Relaxed point defects in La2SnO5 (Pnma)

Each is one defect in a periodic cell, named by the atoms that it adds and removes. Nearby atoms may have rearranged, and its site needn't be the most stable one. Unless it was free, the lattice is the bulk crystal's, which may come from another functional.

O in place of one La atom (La23O61Sn12, charge -3), loosely relaxed in r2SCAN:
96
Lattice="-11.1847 0 0 0 0 -11.7977 0 -11.9185 0" pbc="T T T"
O -8.567 -6.91 -11.251
O -8.559 -10.898 -11.247
O -8.544 -2.967 -11.246
La -7.042 -8.908 -10.999
La -7.02 -4.943 -11.017
La -7.037 -0.96 -10.995
O -5.62 -10.888 -10.63
O -5.612 -6.913 -10.62
O -5.632 -2.969 -10.603
O -2.673 -10.906 -10.473
O -2.648 -6.929 -10.47
O -2.656 -2.953 -10.468
Sn -2.025 -8.925 -10.44
Sn -2.026 -4.942 -10.445
Sn -2.026 -0.963 -10.432
O -0.128 -8.9 -9.998
O -0.139 -4.947 -9.961
O -0.126 -0.981 -10.012
La -10.012 -2.958 -9.261
La -10.018 -10.904 -9.173
La -10.022 -6.932 -9.239
O -8.623 -8.896 -9.08
O -8.592 -4.956 -9.135
O -8.624 -0.991 -9.082
O -2.95 -8.91 -8.65
O -2.923 -4.937 -8.638
O -2.947 -0.972 -8.638
La -4.402 -10.889 -8.532
La -4.365 -6.93 -8.534
La -4.393 -2.96 -8.527
O -5.77 -8.877 -8.051
O -5.774 -0.993 -8.063
O -5.763 -4.959 -7.975
O -8.083 -10.909 -7.448
O -0.366 -10.919 -7.407
O -8.277 -6.921 -7.35
Sn -7.627 -4.964 -7.365
O -8.259 -2.992 -7.37
Sn -7.608 -8.945 -7.326
Sn -7.61 -0.956 -7.33
O -0.1 -6.911 -7.185
O -0.079 -2.966 -7.232
La -1.481 -0.964 -6.652
La -1.431 -8.948 -6.621
La -1.419 -4.919 -6.641
O -3.131 -10.899 -6.408
O -3.071 -6.902 -6.417
O -3.129 -2.947 -6.429
O -7.831 -8.739 -5.393
O -8.029 -4.948 -5.409
O -7.845 -1.182 -5.399
La -9.673 -7.005 -5.19
La -9.61 -2.99 -5.227
O -0.138 -8.548 -4.673
O -10.995 -5.033 -4.744
O -11.084 -1.008 -4.7
Sn -3.567 -10.885 -4.462
O -2.988 -8.908 -4.517
Sn -3.51 -6.905 -4.475
O -2.829 -4.913 -4.54
Sn -3.504 -2.931 -4.465
O -0.663 -2.303 -4.544
O -2.995 -0.935 -4.506
O -5.385 -10.894 -3.767
O -5.346 -6.858 -3.789
O -5.362 -3.003 -3.816
La -6.817 -8.931 -3.291
La -6.777 -4.937 -3.279
La -6.822 -0.948 -3.297
O -8.241 -6.909 -3.159
O -8.288 -2.978 -3.171
O -8.002 -10.901 -2.955
O -2.544 -10.891 -2.724
O -2.541 -6.9 -2.718
O -2.633 -2.962 -2.653
La -1.106 -8.903 -2.604
La -1.11 -4.899 -2.631
La -1.167 -0.985 -2.518
O -11.061 -10.91 -1.752
O -11.055 -6.865 -1.803
O -11.081 -2.979 -1.673
Sn -9.152 -10.906 -1.359
Sn -9.155 -6.912 -1.365
O -8.585 -8.883 -1.308
O -8.51 -4.937 -1.323
Sn -9.159 -2.965 -1.349
O -8.568 -1.004 -1.307
O -5.537 -8.884 -1.15
O -5.538 -4.944 -1.181
O -5.54 -0.982 -1.149
La -4.174 -10.886 -0.823
La -4.131 -6.929 -0.81
La -4.164 -2.956 -0.788
O -2.601 -8.914 -0.552
O -2.57 -4.943 -0.562
O -2.605 -0.959 -0.546

O in place of one La atom (La23O61Sn12, charge -5), relaxed in r2SCAN:
96
Lattice="-11.1847 0 0 0 0 -11.7977 0 -11.9185 0" pbc="T T T"
O -8.535 -10.922 -11.253
O -8.527 -6.932 -11.256
O -8.527 -2.993 -11.257
La -7.02 -8.921 -10.987
La -6.993 -4.963 -11.028
La -7.023 -1.005 -10.993
O -5.666 -10.925 -10.618
O -5.579 -6.923 -10.611
O -5.58 -3.001 -10.606
O -2.624 -10.924 -10.464
O -2.608 -2.991 -10.45
Sn -1.977 -8.944 -10.429
O -2.606 -6.938 -10.45
Sn -1.983 -4.964 -10.444
Sn -1.977 -0.985 -10.428
O -0.059 -8.909 -10.093
O -0.06 -1.02 -10.09
O -0.086 -4.964 -10.004
La -9.999 -10.924 -9.217
La -9.999 -6.95 -9.241
La -9.998 -2.979 -9.241
O -8.614 -8.915 -9.075
O -8.554 -4.963 -9.131
O -8.61 -1.014 -9.075
O -2.884 -8.927 -8.635
O -2.857 -4.963 -8.623
O -2.886 -1.001 -8.634
La -4.365 -10.923 -8.532
La -4.301 -6.961 -8.515
La -4.303 -2.966 -8.513
O -5.763 -8.871 -8.113
O -5.756 -1.055 -8.094
O -5.703 -4.966 -7.946
O -8.035 -10.924 -7.466
O -0.359 -10.924 -7.521
O -8.214 -6.931 -7.373
Sn -7.576 -4.965 -7.367
O -8.209 -2.999 -7.371
Sn -7.576 -8.956 -7.338
Sn -7.575 -0.974 -7.336
O -0.024 -6.894 -7.204
O -0.018 -3.044 -7.205
La -1.374 -4.966 -6.631
O -3.41 -10.924 -6.467
La -1.44 -9.101 -6.449
O -3.064 -6.934 -6.404
O -3.052 -2.993 -6.404
La -1.445 -0.829 -6.447
O -7.83 -8.765 -5.404
O -7.985 -4.967 -5.415
O -7.844 -1.159 -5.404
La -9.624 -6.959 -5.212
La -9.624 -2.972 -5.214
O -1.355 -10.934 -4.745
O -10.97 -4.969 -4.71
O -0.177 -8.267 -4.626
O -0.195 -1.688 -4.624
O -3.112 -8.884 -4.461
Sn -3.521 -6.912 -4.459
O -2.806 -4.964 -4.532
Sn -3.523 -3.017 -4.461
O -3.127 -1.045 -4.455
Sn -3.433 -10.923 -4.446
O -5.323 -10.921 -3.794
O -5.366 -6.845 -3.79
O -5.376 -3.089 -3.821
La -6.746 -8.978 -3.316
La -6.795 -4.964 -3.254
La -6.745 -0.952 -3.321
O -8.239 -6.952 -3.156
O -8.239 -2.977 -3.156
O -7.975 -10.925 -2.971
La -1.164 -9.025 -2.695
O -2.55 -6.921 -2.696
O -2.559 -3.009 -2.695
La -1.171 -0.902 -2.697
La -1.076 -4.962 -2.603
O -2.718 -10.92 -2.52
O -11.029 -10.925 -1.768
O -11.061 -6.927 -1.74
O -11.063 -3.003 -1.736
Sn -9.123 -10.924 -1.365
Sn -9.154 -6.959 -1.36
Sn -9.155 -2.97 -1.361
O -8.548 -8.917 -1.307
O -8.519 -4.964 -1.33
O -8.548 -1.012 -1.309
O -5.52 -4.959 -1.171
O -5.541 -8.889 -1.139
O -5.542 -1.043 -1.145
La -4.151 -10.924 -0.764
La -4.093 -6.961 -0.801
La -4.09 -2.967 -0.795
O -2.546 -4.965 -0.556
O -2.602 -8.913 -0.52
O -2.601 -1.016 -0.52

O in place of one La atom (La23O61Sn12, charge -2, atomic moments summing to 0.9 μB), loosely relaxed in r2SCAN:
96
Lattice="-11.1847 0 0 0 0 -11.7977 0 -11.9185 0" pbc="T T T"
O -8.561 -6.917 -11.261
O -8.551 -2.967 -11.257
O -8.558 -10.908 -11.246
La -7.053 -8.902 -10.998
La -7.031 -4.954 -11.026
La -7.046 -0.97 -10.997
O -5.629 -10.886 -10.636
O -5.603 -6.914 -10.63
O -5.625 -2.98 -10.615
O -2.693 -10.91 -10.455
O -2.637 -6.932 -10.46
O -2.661 -2.947 -10.459
Sn -2.033 -8.936 -10.438
Sn -2.027 -4.94 -10.449
Sn -2.049 -0.96 -10.419
O -0.132 -8.934 -10.004
O -0.135 -4.937 -9.982
O -0.15 -0.979 -9.989
La -10.042 -6.944 -9.264
La -10.014 -2.969 -9.276
La -10.002 -10.908 -9.189
O -8.613 -4.971 -9.15
O -8.642 -8.903 -9.085
O -8.644 -1.006 -9.085
O -2.938 -8.92 -8.635
O -2.901 -4.934 -8.629
O -2.963 -0.973 -8.624
La -4.43 -10.879 -8.541
La -4.346 -6.934 -8.545
La -4.4 -2.976 -8.534
O -5.778 -8.861 -8.079
O -5.771 -1.008 -8.093
O -5.749 -4.975 -8.019
O -8.04 -10.913 -7.489
O -8.288 -6.934 -7.372
Sn -7.607 -5 -7.41
O -8.212 -3.015 -7.41
Sn -7.597 -0.958 -7.354
O -0.357 -10.954 -7.343
Sn -7.608 -8.945 -7.339
O -0.102 -6.912 -7.177
O -0.064 -2.931 -7.164
La -1.515 -0.93 -6.747
La -1.445 -8.931 -6.593
La -1.428 -4.943 -6.627
O -3.154 -10.909 -6.411
O -3.068 -6.901 -6.405
O -3.101 -2.943 -6.417
O -7.849 -8.743 -5.406
O -7.989 -4.963 -5.446
O -7.852 -1.206 -5.427
La -9.492 -3.058 -5.309
La -9.667 -7.002 -5.206
O -0.142 -8.52 -4.658
O -10.993 -4.969 -4.727
O -10.947 -0.938 -4.591
Sn -3.549 -10.905 -4.457
O -2.993 -8.92 -4.515
Sn -3.517 -6.913 -4.466
O -2.829 -4.91 -4.526
Sn -3.513 -2.927 -4.459
O -2.871 -0.946 -4.522
O -0.467 -2.11 -4.443
O -5.352 -6.862 -3.785
O -5.369 -2.985 -3.826
O -5.36 -10.93 -3.731
La -6.83 -8.943 -3.312
La -6.773 -4.951 -3.281
La -6.846 -0.949 -3.302
O -8.255 -6.911 -3.171
O -8.31 -2.986 -3.192
O -8.036 -10.902 -2.986
O -2.547 -10.889 -2.707
O -2.547 -6.903 -2.713
O -2.609 -2.941 -2.664
La -1.117 -8.889 -2.582
La -1.123 -4.918 -2.603
La -1.21 -0.934 -2.366
O -11.074 -6.865 -1.761
O -11.075 -10.9 -1.713
O -11.105 -2.959 -1.655
Sn -9.153 -10.902 -1.359
Sn -9.163 -6.916 -1.369
Sn -9.172 -2.968 -1.362
O -8.604 -8.89 -1.325
O -8.525 -4.937 -1.344
O -8.593 -1.002 -1.332
O -5.566 -8.887 -1.16
O -5.56 -4.938 -1.194
O -5.574 -0.991 -1.15
La -4.213 -10.875 -0.82
La -4.14 -6.932 -0.809
La -4.176 -2.964 -0.795
O -2.597 -4.941 -0.558
O -2.627 -8.921 -0.546
O -2.654 -0.953 -0.523

O in place of one La atom (La23O61Sn12, charge -4, atomic moments summing to 0.9 μB), relaxed in r2SCAN:
96
Lattice="-11.1847 0 0 0 0 -11.7977 0 -11.9185 0" pbc="T T T"
O -8.532 -10.923 -11.229
O -8.53 -6.935 -11.249
O -8.529 -2.993 -11.249
La -7.022 -8.926 -10.989
La -6.992 -4.964 -11.019
La -7.022 -1.002 -10.988
O -5.617 -10.924 -10.639
O -5.584 -6.936 -10.618
O -5.584 -2.994 -10.619
O -2.637 -10.925 -10.46
O -2.614 -6.945 -10.472
Sn -1.992 -4.965 -10.459
O -2.615 -2.985 -10.473
Sn -1.985 -8.945 -10.442
Sn -1.986 -0.986 -10.442
O -0.08 -8.929 -10.038
O -0.1 -4.965 -9.997
O -0.08 -1 -10.04
La -10 -10.924 -9.175
La -10.001 -6.95 -9.247
La -10.001 -2.98 -9.248
O -8.614 -8.918 -9.073
O -8.568 -4.964 -9.131
O -8.614 -1.012 -9.073
O -2.889 -8.922 -8.639
O -2.876 -4.964 -8.642
O -2.888 -1.007 -8.639
La -4.355 -10.924 -8.536
La -4.321 -6.958 -8.533
La -4.321 -2.971 -8.534
O -5.756 -8.89 -8.096
O -5.756 -1.04 -8.097
O -5.721 -4.964 -7.982
O -8.034 -10.925 -7.463
O -0.326 -10.923 -7.375
O -8.225 -6.931 -7.374
Sn -7.586 -4.965 -7.372
O -8.226 -2.999 -7.373
Sn -7.578 -8.957 -7.334
Sn -7.577 -0.974 -7.334
O -0.064 -6.917 -7.214
O -0.065 -3.009 -7.214
La -1.396 -4.964 -6.639
O -3.247 -10.925 -6.473
La -1.44 -9.01 -6.509
La -1.439 -0.919 -6.508
O -3.068 -6.931 -6.412
O -3.068 -2.999 -6.412
O -7.839 -8.759 -5.402
O -7.98 -4.965 -5.416
O -7.833 -1.172 -5.403
La -9.621 -6.954 -5.219
La -9.621 -2.975 -5.218
O -0.178 -8.281 -4.654
O -10.983 -4.964 -4.73
O -0.175 -1.644 -4.653
Sn -3.499 -10.925 -4.493
O -3.098 -8.907 -4.507
Sn -3.528 -6.927 -4.465
O -2.832 -4.965 -4.533
Sn -3.528 -3.002 -4.465
O -3.095 -1.023 -4.506
O -1.29 -10.923 -4.421
O -5.355 -10.924 -3.821
O -5.362 -6.863 -3.772
O -5.36 -3.066 -3.766
La -6.782 -8.972 -3.308
La -6.787 -4.965 -3.256
La -6.781 -0.958 -3.307
O -8.248 -6.946 -3.158
O -8.247 -2.983 -3.157
O -7.993 -10.924 -2.956
La -1.111 -8.984 -2.67
O -2.544 -6.94 -2.711
O -2.542 -2.99 -2.712
La -1.11 -0.946 -2.67
O -2.666 -10.924 -2.62
La -1.088 -4.965 -2.614
O -11.037 -10.923 -1.716
O -11.054 -6.917 -1.746
O -11.053 -3.013 -1.747
Sn -9.147 -6.95 -1.355
Sn -9.147 -2.979 -1.354
Sn -9.128 -10.924 -1.34
O -8.553 -8.913 -1.298
O -8.505 -4.965 -1.324
O -8.554 -1.017 -1.298
O -5.519 -4.965 -1.169
O -5.533 -8.911 -1.147
O -5.534 -1.019 -1.146
La -4.151 -10.925 -0.775
La -4.103 -6.963 -0.815
La -4.103 -2.967 -0.817
O -2.551 -4.966 -0.572
O -2.591 -8.936 -0.542
O -2.591 -0.997 -0.543

O in place of one Sn atom (La24O61Sn11, charge +2), loosely relaxed in r2SCAN:
96
Lattice="-11.1847 0 0 0 0 -11.7977 0 -11.9185 0" pbc="T T T"
O -8.955 -10.845 -11.465
O -8.662 -6.94 -11.266
O -8.704 -2.991 -11.285
La -7.016 -1.012 -11.096
La -6.994 -8.889 -11.048
La -7.038 -4.959 -11.023
O -5.736 -10.92 -10.687
O -5.681 -6.949 -10.638
O -5.701 -2.958 -10.644
O -2.721 -10.927 -10.477
O -2.689 -6.954 -10.456
O -2.705 -2.977 -10.461
Sn -2.075 -8.943 -10.421
Sn -2.054 -4.963 -10.416
Sn -2.071 -0.992 -10.422
O -0.226 -8.936 -9.772
O -0.205 -4.961 -9.779
O -0.213 -0.992 -9.802
La -10.051 -6.96 -9.221
La -10.053 -2.965 -9.218
La -10.166 -10.924 -9.119
O -8.618 -9.017 -9.137
O -8.621 -4.97 -9.102
O -8.602 -0.913 -9.149
O -3.001 -8.947 -8.629
O -3.005 -4.967 -8.638
O -2.997 -0.988 -8.632
La -4.432 -10.927 -8.529
La -4.423 -6.952 -8.518
La -4.429 -2.978 -8.519
O -5.807 -8.949 -8.021
O -5.804 -4.963 -7.985
O -5.786 -0.984 -7.969
Sn -7.647 -8.952 -7.37
Sn -7.641 -0.994 -7.37
O -8.273 -6.978 -7.313
Sn -7.649 -4.968 -7.346
O -8.287 -2.963 -7.317
O -8.301 -10.932 -7.235
O -0.134 -10.939 -7.079
O -0.09 -6.975 -7.086
O -0.1 -2.97 -7.1
La -1.501 -8.94 -6.664
La -1.481 -4.978 -6.694
La -1.515 -1.009 -6.661
O -3.114 -10.933 -6.411
O -3.073 -6.963 -6.439
O -3.083 -2.981 -6.442
O -8.062 -8.951 -5.413
O -8.121 -4.985 -5.42
O -8.06 -1.008 -5.413
La -9.713 -6.965 -5.167
La -9.709 -3.003 -5.168
La -9.72 -10.952 -5.139
O -11.075 -8.964 -4.672
O -11.089 -4.986 -4.745
O -11.082 -0.997 -4.676
O -2.899 -8.935 -4.522
Sn -3.561 -6.958 -4.507
O -2.931 -4.973 -4.547
Sn -3.559 -2.989 -4.51
O -2.895 -1.011 -4.518
Sn -3.473 -10.933 -4.45
O -5.408 -6.992 -3.869
O -5.396 -2.992 -3.852
O -5.246 -10.94 -3.609
O -8.169 -10.985 -3.324
La -6.791 -9.006 -3.252
La -6.737 -4.989 -3.329
O -8.214 -3.038 -3.259
O -8.205 -6.97 -3.2
La -6.778 -1 -3.242
O -2.338 -10.931 -2.753
O -2.57 -6.958 -2.746
O -2.56 -2.983 -2.75
La -1.156 -8.839 -2.603
La -1.158 -4.976 -2.621
La -1.16 -1.106 -2.607
O -10.988 -6.918 -1.971
O -10.984 -3.029 -2.006
Sn -9.111 -3.024 -1.453
O -8.398 -8.871 -1.36
Sn -9.121 -6.924 -1.408
O -8.444 -4.971 -1.368
O -8.349 -1.132 -1.33
O -5.487 -8.907 -1.173
O -5.506 -4.964 -1.194
O -5.442 -1.014 -1.172
O -10.736 -10.583 -0.969
La -4.124 -10.923 -0.865
O -9.418 -10.641 -0.922
La -4.117 -6.934 -0.795
La -4.114 -2.999 -0.796
O -2.527 -8.94 -0.566
O -2.517 -4.969 -0.555
O -2.494 -0.991 -0.572

O in place of one Sn atom (La24O61Sn11, charge -2), loosely relaxed in r2SCAN:
96
Lattice="-11.1847 0 0 0 0 -11.7977 0 -11.9185 0" pbc="T T T"
O -8.784 -6.843 -11.193
O -8.762 -3.069 -11.204
La -7.122 -9.024 -11.053
La -7.16 -0.898 -11.085
O -8.44 -10.914 -10.952
La -7.074 -4.967 -11.001
O -5.554 -10.932 -10.622
O -5.663 -6.917 -10.6
O -5.669 -3.018 -10.601
O -2.622 -10.931 -10.444
Sn -2.029 -8.942 -10.395
O -2.681 -6.961 -10.441
Sn -2.065 -4.968 -10.393
O -2.688 -2.98 -10.443
Sn -2.032 -1.001 -10.399
O -0.22 -4.964 -9.764
O -0.19 -1.014 -9.76
O -0.192 -8.924 -9.743
La -9.936 -10.925 -9.265
La -10.022 -6.941 -9.168
La -10.018 -2.99 -9.17
O -8.601 -8.876 -9.017
O -8.576 -4.962 -9.021
O -8.597 -1.056 -9.018
O -3.029 -8.946 -8.645
O -3.039 -4.969 -8.633
O -3.031 -0.998 -8.647
La -4.448 -10.932 -8.518
La -4.46 -6.965 -8.524
La -4.467 -2.974 -8.523
O -5.778 -8.946 -7.826
O -5.768 -4.97 -7.84
O -5.77 -0.992 -7.793
O -8.273 -10.927 -7.275
Sn -7.65 -8.945 -7.255
Sn -7.634 -4.966 -7.261
Sn -7.651 -0.988 -7.25
O -8.255 -6.95 -7.19
O -8.255 -2.978 -7.183
O -0.136 -6.928 -7.082
O -0.132 -3.018 -7.09
O -0.141 -10.93 -7.04
La -1.494 -8.942 -6.696
La -1.508 -4.971 -6.675
La -1.5 -1.005 -6.694
O -3.107 -10.933 -6.409
O -3.102 -6.966 -6.431
O -3.107 -2.981 -6.43
O -8.149 -4.966 -5.351
O -8.174 -8.991 -5.329
O -8.181 -0.934 -5.319
La -9.838 -10.931 -5.144
La -9.734 -6.944 -5.127
La -9.741 -2.999 -5.128
O -11.178 -8.862 -4.771
O -0.009 -1.095 -4.79
O -11.158 -4.971 -4.715
Sn -3.588 -10.931 -4.47
O -2.951 -8.946 -4.53
Sn -3.575 -6.965 -4.496
O -2.98 -4.97 -4.542
Sn -3.594 -2.977 -4.498
O -2.961 -1 -4.53
O -5.433 -6.968 -3.885
O -5.449 -2.945 -3.879
O -5.449 -10.927 -3.83
O -8.256 -6.873 -3.259
La -6.778 -4.961 -3.308
O -8.254 -3.049 -3.251
La -6.815 -8.906 -3.189
La -6.853 -0.998 -3.176
O -8.461 -10.86 -3.051
O -2.51 -10.934 -2.754
O -10.811 -11.003 -2.729
La -1.128 -8.912 -2.651
O -2.582 -6.963 -2.743
O -2.602 -2.998 -2.741
La -1.158 -1.063 -2.657
La -1.173 -4.979 -2.608
O -9.545 -10.689 -2.068
O -10.962 -6.944 -2.004
O -10.977 -3.016 -2.008
Sn -9.089 -6.911 -1.382
O -8.416 -4.959 -1.355
Sn -9.105 -3.008 -1.386
O -8.103 -8.629 -1.298
O -8.235 -1.222 -1.33
O -5.331 -8.961 -1.217
O -5.487 -4.971 -1.195
O -5.39 -0.988 -1.209
La -4.084 -10.933 -0.772
La -4.131 -6.966 -0.753
La -4.148 -2.983 -0.751
O -2.434 -1.011 -0.551
O -2.413 -8.945 -0.548
O -2.512 -4.972 -0.534

O in place of one Sn atom (La24O61Sn11, charge -4), loosely relaxed in r2SCAN:
96
Lattice="-11.1847 0 0 0 0 -11.7977 0 -11.9185 0" pbc="T T T"
O -8.69 -6.868 -11.189
O -8.681 -3.059 -11.191
La -7.169 -9.026 -11.097
La -7.175 -0.902 -11.104
O -8.449 -10.924 -10.952
La -7.038 -4.964 -10.995
O -5.622 -6.918 -10.557
O -5.616 -3.021 -10.555
O -5.576 -10.926 -10.477
O -2.583 -10.926 -10.372
O -2.641 -6.953 -10.393
Sn -2.023 -4.966 -10.374
O -2.642 -2.979 -10.39
Sn -1.984 -8.935 -10.348
Sn -1.985 -0.998 -10.347
O -0.109 -8.921 -9.828
O -0.149 -4.964 -9.847
O -0.112 -1.009 -9.82
La -9.909 -10.924 -9.209
La -9.98 -6.937 -9.178
La -9.98 -2.994 -9.177
O -8.567 -8.882 -9.002
O -8.531 -4.965 -9.034
O -8.564 -1.049 -9.004
O -2.935 -8.944 -8.573
O -2.96 -4.967 -8.594
O -2.937 -0.988 -8.572
La -4.385 -6.972 -8.487
La -4.385 -2.961 -8.485
La -4.385 -10.924 -8.429
O -5.675 -4.968 -7.835
O -5.69 -8.918 -7.733
O -5.687 -1.014 -7.726
O -8.122 -10.925 -7.27
Sn -7.588 -8.935 -7.258
Sn -7.548 -4.965 -7.288
Sn -7.587 -0.996 -7.259
O -8.166 -6.931 -7.247
O -8.165 -3 -7.246
O -0.039 -10.924 -7.065
O -0.082 -6.89 -7.144
O -0.079 -3.045 -7.143
La -1.459 -4.967 -6.628
La -1.394 -0.973 -6.551
La -1.394 -8.958 -6.549
O -3.041 -6.965 -6.393
O -3.036 -2.971 -6.393
O -2.989 -10.924 -6.331
O -8.205 -8.921 -5.372
O -8.008 -4.966 -5.363
O -8.205 -1.01 -5.371
La -9.663 -6.888 -5.158
La -9.663 -3.044 -5.158
La -9.665 -10.927 -5.004
O -11.169 -8.507 -4.693
O -11.122 -4.966 -4.686
O -11.161 -1.415 -4.7
O -2.942 -8.918 -4.48
Sn -3.58 -6.95 -4.472
O -2.944 -4.967 -4.526
Sn -3.579 -2.983 -4.472
O -2.941 -1.014 -4.486
Sn -3.496 -10.925 -4.383
O -0.853 -10.923 -4.187
O -5.392 -10.926 -3.917
O -5.445 -6.954 -3.908
O -5.445 -2.98 -3.914
O -8.102 -10.924 -3.356
La -6.755 -4.965 -3.271
La -6.881 -9.023 -3.191
O -8.264 -6.866 -3.221
O -8.257 -3.064 -3.218
La -6.883 -0.907 -3.189
O -11.09 -10.925 -3.024
La -1.191 -8.896 -2.66
O -2.63 -6.926 -2.692
O -2.631 -3.004 -2.692
La -1.192 -1.035 -2.66
La -1.16 -4.966 -2.573
O -2.755 -10.931 -2.517
O -11.028 -6.898 -1.845
O -11.026 -3.041 -1.849
Sn -9.118 -6.929 -1.368
Sn -9.117 -3 -1.368
O -8.321 -8.748 -1.314
O -8.43 -4.965 -1.317
O -8.339 -1.174 -1.318
O -5.476 -4.967 -1.155
O -5.426 -8.956 -1.138
O -5.431 -0.979 -1.135
La -4.132 -6.984 -0.711
La -4.133 -2.954 -0.709
La -4.118 -10.921 -0.644
O -2.456 -8.92 -0.478
O -2.536 -4.966 -0.496
O -2.456 -1.015 -0.478

O in place of one Sn atom (La24O61Sn11, charge -6), loosely relaxed in r2SCAN:
96
Lattice="-11.1847 0 0 0 0 -11.7977 0 -11.9185 0" pbc="T T T"
O -8.697 -6.858 -11.179
O -8.689 -3.07 -11.18
La -7.148 -9.025 -11.086
La -7.15 -0.907 -11.09
O -8.412 -10.924 -10.965
La -7.026 -4.963 -10.991
O -5.596 -10.924 -10.586
O -5.611 -6.898 -10.551
O -5.608 -3.033 -10.549
O -2.589 -10.926 -10.401
Sn -1.985 -8.942 -10.355
O -2.632 -6.949 -10.38
Sn -2.023 -4.966 -10.357
O -2.632 -2.984 -10.383
Sn -1.985 -0.991 -10.354
O -0.093 -8.899 -9.914
O -0.091 -1.034 -9.921
O -0.156 -4.964 -9.805
La -9.917 -10.925 -9.251
La -9.993 -6.947 -9.161
La -9.991 -2.985 -9.161
O -8.592 -8.865 -9.008
O -8.538 -4.965 -9.028
O -8.594 -1.066 -9.009
O -2.931 -8.949 -8.583
O -2.954 -4.965 -8.578
O -2.93 -0.984 -8.583
La -4.443 -10.924 -8.489
La -4.372 -6.976 -8.469
La -4.372 -2.957 -8.469
O -5.74 -8.875 -7.827
O -5.688 -4.967 -7.821
O -5.74 -1.056 -7.83
O -8.071 -10.925 -7.387
O -0.105 -10.928 -7.256
Sn -7.616 -8.95 -7.256
Sn -7.563 -4.966 -7.279
Sn -7.616 -0.982 -7.258
O -8.194 -6.931 -7.237
O -8.191 -3.001 -7.236
O -0.075 -6.913 -7.095
O -0.073 -3.019 -7.097
La -1.45 -4.967 -6.618
O -3.392 -10.93 -6.46
La -1.449 -9.079 -6.484
La -1.45 -0.851 -6.483
O -3.053 -6.945 -6.39
O -3.056 -2.985 -6.387
O -8.171 -8.931 -5.36
O -8.025 -4.965 -5.357
O -8.173 -1 -5.361
La -9.664 -3.013 -5.152
La -9.662 -6.919 -5.149
O -1.353 -10.922 -4.845
La -9.896 -10.927 -4.657
O -11.107 -4.965 -4.68
O -11.039 -8.671 -4.643
O -11.045 -1.264 -4.64
O -2.981 -8.872 -4.464
O -2.893 -4.965 -4.525
O -2.979 -1.059 -4.456
Sn -3.397 -10.925 -4.43
Sn -3.557 -6.934 -4.448
Sn -3.557 -2.997 -4.445
O -5.439 -6.906 -3.924
O -5.438 -3.023 -3.918
O -5.271 -10.927 -3.768
O -8.03 -10.924 -3.328
La -6.763 -4.964 -3.264
La -6.826 -9.027 -3.214
O -8.257 -6.87 -3.225
O -8.261 -3.063 -3.224
La -6.831 -0.904 -3.21
O -2.614 -6.902 -2.666
O -2.614 -3.028 -2.664
La -1.109 -9.06 -2.633
La -1.139 -4.962 -2.554
La -1.109 -0.874 -2.627
O -10.977 -10.926 -2.537
O -2.672 -10.924 -2.509
O -11.003 -6.903 -1.84
O -11.006 -3.027 -1.83
Sn -9.099 -6.934 -1.365
Sn -9.101 -2.996 -1.364
O -8.245 -8.722 -1.312
O -8.411 -4.966 -1.312
O -8.256 -1.204 -1.313
O -5.47 -4.969 -1.154
O -5.404 -8.921 -1.141
O -5.406 -1.009 -1.14
La -4.125 -10.923 -0.725
La -4.096 -6.984 -0.721
La -4.102 -2.951 -0.722
O -2.477 -8.914 -0.475
O -2.507 -4.968 -0.48
O -2.482 -1.02 -0.473
